Relaxed structures: HfS2 on PtO2

In the stack, the two sheets are strained by up to about 3% to share a cell.

The stack (Hf3O8Pt4S6), relaxed in r2SCAN+rVV10:
21
Lattice="6.2598 0 0 -3.1299 5.4212 0 0 0 21.7712" pbc="T T F"
O -0.001 1.807 7.007
O 3.13 1.807 7.007
O -1.565 4.518 7.007
O 1.565 4.517 7.007
Pt 0 0 7.948
Pt 3.13 0 7.948
Pt -1.565 2.711 7.948
Pt 1.565 2.71 7.949
O 1.566 0.901 8.889
O 4.696 0.907 8.886
O 0.001 3.614 8.892
O 3.127 3.614 8.891
S 4.483 0.167 11.893
S 1.353 1.979 11.89
S -1.776 3.785 11.888
Hf 0.31 0.17 13.333
Hf 3.44 1.977 13.333
Hf 0.31 3.784 13.334
S 2.397 0.17 14.777
S -0.734 1.977 14.777
S 2.397 3.784 14.777
